Relaxed structures: amorphous Zn58Ga24Si18 oxide

A learned potential made each cell by melting and quenching, and DFT then relaxed it at 0 K.

A cell of the glass, with its volume free (Ga10O56Si8Zn25), relaxed in r2SCAN+rVV10:
99
Lattice="10.7156 0 0 0 10.7156 0 0 0 10.7156" pbc="T T T"
O 6.061 10.018 0.025
Zn 10.603 6.055 0.166
Zn 2.16 8.516 0.155
Ga 7.845 10.543 0.286
O 2.067 2.478 0.374
Si 0.612 3.257 0.44
O 8.653 5.896 0.426
O 3.766 5.315 0.52
Zn 1.229 0.567 0.739
Ga 3.596 3.507 0.841
O 0.442 7.804 0.898
Ga 7.522 4.546 1.09
Ga 5.577 8.535 1.059
O 10.547 2.011 1.247
O 8.132 2.89 1.344
O 0.706 4.621 1.33
O 3.756 8.366 1.259
Zn 8.514 7.6 1.367
O 6.598 7.167 1.687
O 8.552 0.397 1.957
Si 9.12 1.935 2.105
O 1.16 10.146 2.237
O 3.375 3.656 2.67
Ga 0.403 8.455 2.672
O 4.567 0.961 2.839
O 6.107 9.515 2.753
O 7.037 4.782 2.864
Zn 1.864 5.062 2.859
Ga 3.346 7.733 2.934
O 9.23 8.345 3.011
O 1.676 7.042 3.211
Ga 6.192 6.364 3.311
Zn 8.019 9.896 3.45
O 9.37 2.417 3.647
O 4.373 6.363 3.551
Si 4.938 10.285 3.579
Ga 3.907 2.358 3.825
O 3.561 9.387 3.799
Zn 1.823 10.576 3.943
Zn 8.477 4.179 3.994
O 9.925 5.493 4.402
Zn 8.98 7.244 4.62
O 0.652 9.062 4.593
O 2.429 1.616 4.665
O 7.065 7.045 4.759
O 1.816 4.737 4.85
O 8.136 0.136 5.118
O 5.408 10.392 5.131
O 5.209 2.559 5.157
Zn 3.525 5.725 5.265
Zn 9.46 1.594 5.435
Si 0.362 5.09 5.513
O 7.509 3.71 5.626
Ga 1.536 7.99 5.749
O 0.428 0.751 5.922
Zn 6.464 1.083 5.886
O 5.218 5.125 5.965
O 3.257 7.497 6.012
Si 5.935 3.698 6.076
Si 1.99 1.218 6.22
Zn 4.264 9.161 6.166
O 9.046 8.284 6.28
O 0.606 6.436 6.44
O 10.398 4.005 6.501
Zn 6.402 6.603 6.544
Zn 7.453 9.388 6.464
Zn 10.348 9.77 6.548
O 2.898 10.621 6.563
O 5.895 8.387 7.145
Zn 8.496 3.995 7.334
O 2.034 2.273 7.416
O 1.138 8.77 7.427
O 9.076 2.089 7.511
O 7.029 0.313 7.596
O 6.051 3.074 7.582
Zn 9.408 6.961 7.592
O 7.828 5.813 7.785
Zn 0.37 2.906 8.022
Si 8.424 0.798 8.328
Zn 1.452 6.992 8.268
O 9.487 10.281 8.258
Zn 2.24 10.108 8.363
O 4.303 5.105 8.681
Zn 5.373 8.919 8.895
Ga 5.397 3.7 9.158
O 10.449 7.007 9.156
O 3.908 10.042 9.263
O 2.827 7.149 9.531
Zn 7.277 6.254 9.642
O 0.011 3.65 9.727
Zn 10.246 8.984 9.732
O 8.119 1.198 9.858
Si 4.092 6.172 9.882
O 5.442 7.204 9.965
O 1.186 10.048 10.005
Zn 4.719 0.69 10.203
O 6.6 4.534 10.235
O 4.735 2.525 10.454
O 8.544 8.899 10.656

A cell of the glass, with its volume free (Ga10O56Si8Zn25), relaxed in r2SCAN+rVV10:
99
Lattice="10.761 0 0 0 10.761 0 0 0 10.761" pbc="T T T"
Si 8.6 1.684 0.045
O 0.955 5.774 0.116
Zn 9.134 9.712 0.435
Zn 3.683 10.665 0.46
O 7.9 5.329 0.825
Zn 0.826 7.652 0.754
O 7.831 0.51 0.858
Ga 4.279 3.032 0.902
O 9.439 2.713 0.983
O 1.908 0.48 1.113
Ga 1.174 4.231 1.114
O 4.795 1.312 1.226
Ga 4.887 6.073 1.217
O 4.451 8.964 1.325
Si 6.27 8.735 1.413
O 8.043 8.515 1.59
O 2.758 3.56 1.781
O 5.27 4.364 1.772
Ga 6.41 0.944 1.943
Ga 8.434 6.7 1.877
O 10.381 10.245 1.859
O 6.084 7.196 2.019
O 1.768 8.798 2.211
Zn 7.137 4.222 2.256
O 3.357 6.379 2.282
O 10.229 7.154 2.327
Si 1.183 10.345 2.271
O 6.28 9.983 2.608
Ga 3.475 8.184 2.737
Zn 9.774 3.128 2.809
O 0.371 4.454 2.791
O 6.918 2.402 2.938
Zn 3.357 4.671 3.243
Zn 9.819 8.826 3.154
O 8.028 5.616 3.396
O 1.239 0.026 3.852
Zn 0.176 6.047 3.9
Zn 7.229 9.893 4.255
O 9.287 2.374 4.433
O 3.757 8.607 4.474
O 9.151 9.899 4.53
Zn 10.283 0.702 4.737
Ga 7.476 2.417 4.714
O 3.783 4.01 4.942
Ga 7.252 6.377 4.855
O 5.461 6.079 5.211
O 10.707 7.665 5.157
O 7.085 8.216 5.195
Zn 2.386 9.724 5.205
O 7.061 0.77 5.442
O 6.52 3.745 5.518
Si 5.123 4.549 5.707
O 1.479 5.836 5.664
Zn 5.093 8.144 5.907
Zn 8.996 8.409 5.91
O 8.555 6.168 6.12
O 2.507 0.448 6.422
Si 0.94 7.202 6.398
Zn 2.45 4.41 6.521
O 10.586 1.047 6.641
O 5.219 10.026 6.556
O 1.957 8.415 6.81
Si 6.385 0.335 6.873
Si 1.323 1.203 7.249
O 4.575 4.647 7.251
O 1.834 2.731 7.409
O 5.6 1.599 7.54
O 9.809 9.151 7.563
Zn 3.987 0.394 7.688
Ga 8.327 5.586 7.781
O 0.127 6.884 7.864
O 5.387 7.619 7.924
O 7.491 10.437 7.877
Zn 9.41 0.245 7.998
O 2.21 5.088 8.403
Ga 5.278 5.868 8.491
O 9.459 4.408 8.591
O 6.819 4.867 8.635
Si 9.883 7.956 8.648
Zn 2.03 9.352 8.623
O 1.284 0.429 8.703
O 8.393 7.268 8.731
Zn 6.923 8.68 8.666
Zn 6.022 2.965 8.8
Zn 2.7 3.288 9.082
Zn 0.434 4.771 9.072
O 3.813 10.242 9.33
Zn 2.516 6.361 9.717
O 9.636 0.778 9.898
O 4.395 3.199 9.852
Zn 4.413 8.44 9.884
O 7.517 2.551 9.992
O 2.329 8.175 10.107
O 10.277 8.475 10.129
Zn 8.384 4.323 10.151
O 4.518 6.292 10.173
O 1.115 3.141 10.323
Zn 0.784 1.242 10.427
O 6.321 8.905 10.521

A cell of the glass, with its volume free (Ga10O56Si8Zn25), relaxed in r2SCAN+rVV10:
99
Lattice="10.6397 0 0 0 10.6397 0 0 0 10.6397" pbc="T T T"
Zn 0.469 6.99 0.104
Ga 3.245 8.213 0.134
Ga 4.544 0.4 0.284
O 7.502 2.651 0.314
O 1.489 8.563 0.4
Zn 1.155 10.517 0.405
O 9.773 10.122 0.467
Zn 9.275 1.683 0.624
Zn 5.526 5.942 0.619
O 3.537 6.423 0.643
O 0.324 2.524 0.668
O 5.208 4.09 0.697
O 4.366 9.349 1.078
O 7.262 9.634 1.12
O 0.673 5.287 1.214
Zn 2.271 2.416 1.255
Si 6.223 3.002 1.278
O 5.338 1.577 1.541
Ga 8.402 7.193 1.612
Si 8.74 9.992 1.722
Zn 2.542 5.514 2.018
O 6.582 6.95 1.978
Zn 5.845 8.768 2.237
O 1.759 0.721 2.342
O 8.824 0.81 2.42
O 9.076 8.657 2.612
O 6.906 3.554 2.669
O 2.951 3.718 2.696
Ga 10.454 4.975 2.823
O 8.949 5.98 2.892
O 9.955 3.322 3.346
Zn 4.83 0.991 3.409
Zn 6.787 5.41 3.35
Zn 8.233 2.403 3.481
O 2.328 8.906 3.492
Zn 0.444 1.894 3.734
O 4.791 5.448 3.674
O 1.298 5.949 3.68
O 5.919 10.021 3.725
Si 2.023 10.482 3.724
Si 4.066 3.988 3.885
O 4.86 2.658 4.304
Zn 8.938 7.569 4.351
O 0.606 0.108 4.51
O 3.236 0.571 4.541
Ga 1.545 7.664 4.538
O 7.453 1.273 4.843
O 7.428 6.482 4.875
Si 6.865 10.409 4.982
O 10.561 7.995 5.259
O 8.061 9.3 5.253
O 1.289 2.743 5.393
O 3.381 4.29 5.376
Zn 1.717 5.158 5.429
Zn 3.271 2.206 5.737
Zn 4.393 6.001 5.715
Zn 10.059 9.801 5.703
O 2.645 7.022 5.978
O 9.339 3.138 6.251
O 6.106 4.808 6.288
Si 7.116 6.082 6.393
O 6.08 10.381 6.435
Zn 8.051 1.824 6.598
Si 0.245 3.184 6.558
O 0.572 4.773 6.873
O 6.028 7.297 6.918
O 9.492 0.412 7.033
Zn 7.316 8.952 7.079
O 8.423 6.151 7.342
O 4.088 2.417 7.58
Zn 5.47 0.983 7.799
Zn 1.894 7.582 7.782
O 0.726 2.244 7.877
O 6.795 2.494 7.919
Ga 5.529 3.965 7.882
O 4.232 5.383 8.146
Ga 10.235 5.845 8.083
O 0.034 7.683 8.077
Si 10.286 1.022 8.325
Ga 4.933 7.094 8.44
O 8.055 8.714 8.739
Zn 2.673 2.138 8.916
O 3.427 8.074 8.86
O 0.556 10.532 9.003
O 6.794 4.788 9.106
O 9.13 1.715 9.22
Ga 8 3.331 9.243
O 9.59 4.434 9.267
O 1.167 5.77 9.335
Zn 7.764 6.574 9.266
Zn 9.879 9.025 9.299
O 5.505 0.042 9.433
Zn 3.054 5.256 9.663
O 5.986 7.354 9.913
Zn 6.717 9.308 9.949
O 2.384 3.569 10.183
Ga 0.519 4.094 10.316
O 2.843 0.941 10.482
O 9.135 7.06 10.608

A cell of the glass, with its volume free (Ga12O58Si7Zn26), relaxed in r2SCAN+rVV10:
103
Lattice="10.7846 0 0 0 10.7846 0 0 0 10.7846" pbc="T T T"
O 5.684 2.616 0.056
Si 0.959 3.907 0.053
Si 8.681 3.899 0.237
O 8.751 2.279 0.386
O 5.031 5.243 0.426
Si 4.849 6.855 0.432
O 9.119 6.973 0.48
O 1.832 5.148 0.601
Zn 4.677 10.404 0.568
O 6.508 10.714 0.611
O 1.099 2.538 0.924
Zn 0.025 9.622 0.947
Ga 2.326 0.962 1.009
O 2.936 9.774 1.021
Zn 0.73 6.706 1.285
O 8.023 4.484 1.561
O 3.961 1.261 1.884
Zn 10.1 1.717 1.863
Ga 5.189 2.711 1.867
O 4.393 7.222 1.931
Si 8.806 7.661 1.945
O 7.666 8.769 1.894
O 0.827 0.266 2.032
Zn 3.274 5.44 1.957
O 10.228 8.383 2.386
Zn 7.183 10.674 2.453
O 4.282 4.049 2.72
Zn 3.218 8.546 2.659
O 10.732 5.43 2.806
O 9.009 0.335 2.989
O 2.015 6.854 3
O 6.413 1.992 3.072
Ga 9.017 4.652 3.073
O 8.434 6.629 3.136
O 9.786 2.924 3.475
Ga 1.498 0.021 3.797
Zn 4.6 0.618 3.856
Zn 9.586 9.48 3.949
O 3.135 9.986 3.92
Si 1.001 5.96 3.964
O 6.132 10.16 4.053
Zn 8.426 1.676 4.219
O 1.69 1.711 4.525
Zn 3.584 3.853 4.471
O 1.82 4.641 4.528
O 7.765 4.598 4.466
Zn 6.365 3.219 4.678
Ga 7.467 6.438 4.667
Zn 0.417 3.17 4.786
O 6.021 7.623 4.974
O 0.355 9.967 4.981
O 4.356 2.123 5.124
O 0.204 6.678 5.172
O 8.266 8.842 5.217
Si 6.637 9.149 5.2
O 5.17 4.531 5.699
O 7.496 1.901 5.826
Ga 2.766 1.475 6.05
O 7.785 6.305 6.523
O 10.669 3.91 6.571
Zn 5.707 6.189 6.591
Zn 9.45 5.351 6.733
O 6.355 9.834 6.693
O 3.656 0.073 6.814
Ga 0.598 10.16 6.794
Zn 0.941 7.18 6.879
Zn 3.543 9.006 6.946
Ga 6.834 0.837 7.125
O 1.147 1.103 7.148
O 2.9 3.061 7.117
Ga 4.756 3.358 7.095
Zn 8.654 8.14 7.111
O 4.619 7.518 7.44
Ga 1.453 4.198 7.477
O 1.68 8.848 7.514
O 2.11 5.844 7.592
O 9.739 9.907 7.637
O 10.047 6.9 7.927
O 5.538 1.904 7.978
O 5.064 4.731 8.384
Zn 5.817 8.639 8.543
Zn 4.13 0.664 8.631
Zn 3.656 6.168 8.577
O 7.86 0.579 8.742
O 7.657 8.158 8.783
Ga 1.224 1.615 8.917
Si 9.352 10.702 9.02
O 1.294 3.477 9.256
O 4.48 9.727 9.416
O 10.44 0.983 9.493
Zn 10.211 7.721 9.613
O 7.713 4.521 9.786
O 2.63 0.997 9.905
Zn 7.733 6.509 9.858
Ga 5.824 4.197 9.965
Zn 2.674 8.829 10.078
O 3.612 7.142 10.194
O 9.329 9.669 10.306
Zn 7.168 1.435 10.415
O 6.195 7.51 10.651
O 0.91 8.17 10.72
Zn 7.417 9.106 10.732
O 10.198 4.424 10.75

A cell of the glass, with its volume free (Ga10O56Si8Zn25), relaxed in r2SCAN+rVV10:
99
Lattice="10.6719 0 0 0 10.6719 0 0 0 10.6719" pbc="T T T"
O 7.257 8.403 0
Ga 2.02 3.384 0.108
O 3.993 6.133 0.371
O 1.272 7.363 0.711
Ga 3.117 7.684 0.684
Zn 5.005 1.989 0.909
O 3.617 3.618 1.066
Zn 8.317 7.036 1.113
O 4.964 0.005 1.228
Ga 9.487 3.442 1.157
O 0.621 3.824 1.204
Ga 0.403 8.911 1.171
O 9.677 1.455 1.282
Zn 6.253 9.295 1.477
Si 3.94 5.12 1.638
O 1.343 10.44 1.664
O 8.571 5.103 1.805
O 9.636 8.293 2.012
Zn 3.263 10.33 2.09
O 3.503 8.416 2.337
O 6.239 2.242 2.37
O 5.33 5.1 2.443
O 7.005 7.767 2.533
Zn 8.024 1.52 2.617
Zn 0.453 1.154 2.737
O 2.714 5.549 2.653
O 7.325 10.479 2.916
Zn 1.108 4.593 2.971
O 9.131 3.083 3.122
O 3.647 1.31 3.191
Zn 8.359 8.967 3.294
Zn 5.558 0.538 3.414
Si 8.791 4.686 3.368
Zn 6.007 6.564 3.499
Zn 6.001 3.664 3.555
Zn 2.773 7.27 3.675
O 1.572 2.859 3.837
O 10.207 5.332 3.867
O 7.446 4.991 4.247
Si 3.066 2.302 4.304
O 0.108 0.612 4.563
O 4.197 3.452 4.734
O 4.452 6.834 4.689
Zn 10.365 7.097 4.665
O 9.478 8.882 4.883
O 4.817 10.126 4.938
O 1.5 7.42 5.038
O 7.071 2.172 5.058
Ga 5.048 8.395 5.568
Si 10.074 10.253 5.569
O 2.626 1.494 5.679
Zn 0.753 2.409 5.69
Zn 4.294 5.321 5.885
O 6.627 7.586 5.903
O 8.622 0.211 6.064
Si 8.209 1.787 6.122
O 9.126 6.547 6.145
O 9.603 2.661 6.234
Zn 5.551 2.783 6.178
Zn 7.397 5.642 6.211
Ga 3.729 0.111 6.401
Zn 8.241 8.301 6.464
O 5.877 4.598 6.8
Zn 2.158 7.597 6.82
O 1.099 4.141 6.942
O 3.737 8.783 6.863
O 0.277 9.844 6.873
Zn 10.471 5.63 7.09
O 5.012 1.298 7.202
O 3.054 5.888 7.301
O 7.706 2.123 7.665
Si 2.329 4.579 7.93
O 3.563 3.539 8.082
O 9.018 4.691 8.063
O 2.99 0.194 8.194
Ga 9.382 2.876 8.227
O 0.659 7.244 8.17
O 8.626 8.719 8.328
Ga 10.488 8.869 8.363
O 6.156 9.683 8.555
Zn 6.466 1.036 8.681
Ga 3.768 1.804 8.723
Zn 4.312 9.248 8.719
Zn 5.549 4.183 8.792
O 10.54 1.768 9.029
Si 7.504 9.31 9.391
O 1.687 4.726 9.454
O 6.8 5.389 9.493
Si 8.348 5.055 9.551
O 5.358 2.334 9.666
O 8.008 0.154 9.838
Zn 1.993 10.59 9.949
Zn 0.555 6.274 9.995
O 0.091 9.766 10.022
O 3.101 8.979 10.091
O 2.558 1.742 10.231
O 8.656 3.531 10.185
O 9.29 6.222 10.175
Ga 9.712 0.714 10.251

A cell of the glass, with its volume free (Ga10O56Si8Zn25), relaxed in r2SCAN+rVV10:
99
Lattice="10.795 0 0 0 10.795 0 0 0 10.795" pbc="T T T"
O 4.026 5.925 0.044
O 6.46 9.015 0.021
O 1.039 4.956 0.13
Si 10.491 5.863 0.404
O 6.911 5.956 0.47
Zn 9.743 2.881 0.601
O 9.289 4.773 0.629
Ga 7.818 10.19 0.596
Zn 5.947 1.904 0.766
Zn 10.736 8.857 0.787
O 2.954 3.31 0.952
O 3.016 9.221 1.285
Zn 5.041 9.414 1.336
Zn 5.446 6.269 1.57
O 0.044 6.954 1.601
O 5.274 0.44 1.883
O 8.917 1.906 1.954
O 6.479 2.974 2.345
O 0.701 9.665 2.413
O 8.124 10.014 2.391
Si 2.643 3.267 2.582
O 5.371 8.023 2.642
Si 2.253 9.288 2.743
O 1.239 2.533 2.754
Si 7.923 2.628 2.988
Zn 0.843 0.76 3.133
O 2.673 4.771 3.203
O 8.475 7.104 3.191
Zn 7.162 8.487 3.189
O 3.89 2.532 3.356
O 5.479 5.564 3.441
Ga 10.301 6.927 3.402
Ga 4.425 0.741 3.473
O 2.78 10.625 3.531
O 2.498 7.925 3.57
Zn 4.022 6.795 3.757
Zn 5.348 3.718 3.862
O 8.323 3.895 3.91
Zn 7.444 5.647 3.868
Ga 8.807 10.729 3.954
O 7.712 1.48 4.227
O 10.762 5.309 4.191
O 10.405 0.531 4.594
Ga 1.598 4.716 4.718
O 10.665 8.028 4.854
O 7.831 9.5 5.001
O 5.065 0.635 5.176
Zn 1.656 8.04 5.491
Ga 7.723 2.632 5.74
O 1.52 3.199 5.719
O 6.201 3.688 5.72
Zn 9.644 4.913 5.708
O 2.516 6.071 5.674
O 8.072 6.117 5.735
Zn 8.886 7.964 5.706
Zn 0.078 1.862 5.887
Zn 6.631 10.577 6.061
O 9.35 3.036 6.361
O 3.041 8.868 6.448
O 4.992 6.37 6.466
Zn 3.685 10.606 6.546
Zn 5.077 2.327 6.617
Si 3.579 5.624 6.844
O 3.799 4.039 6.898
Zn 6.676 5.458 6.857
O 7.009 1.542 7.176
Zn 4.717 8.181 7.161
O 3.589 1.456 7.395
Ga 2.383 2.842 7.441
O 10.422 5.204 7.532
O 5.632 9.819 7.47
O 9.029 8.055 7.631
O 0.728 2.026 7.839
Zn 10.147 3.42 8.183
O 3.03 6.095 8.299
Ga 9.373 6.415 8.362
O 9.433 0.52 8.496
O 7.582 5.717 8.678
Zn 9.308 9.465 8.739
Ga 7.924 1.516 8.822
O 4.995 7.599 9.048
Zn 0.426 0.816 9.334
O 2.651 3.511 9.288
Zn 5.602 10.135 9.334
O 8.681 3.092 9.507
Si 3.634 6.891 9.586
Zn 6.703 7.267 9.912
O 2.529 8.015 9.917
O 10.133 6.842 9.975
O 3.844 10.435 9.97
O 6.04 3.358 10.226
Zn 4.336 4.1 10.174
O 6.998 0.715 10.256
Ga 7.557 4.539 10.263
O 1.144 10.135 10.336
Si 2.636 9.546 10.463
O 0.609 2.367 10.619
Si 1.736 3.523 10.624
O 9.279 9.5 10.626
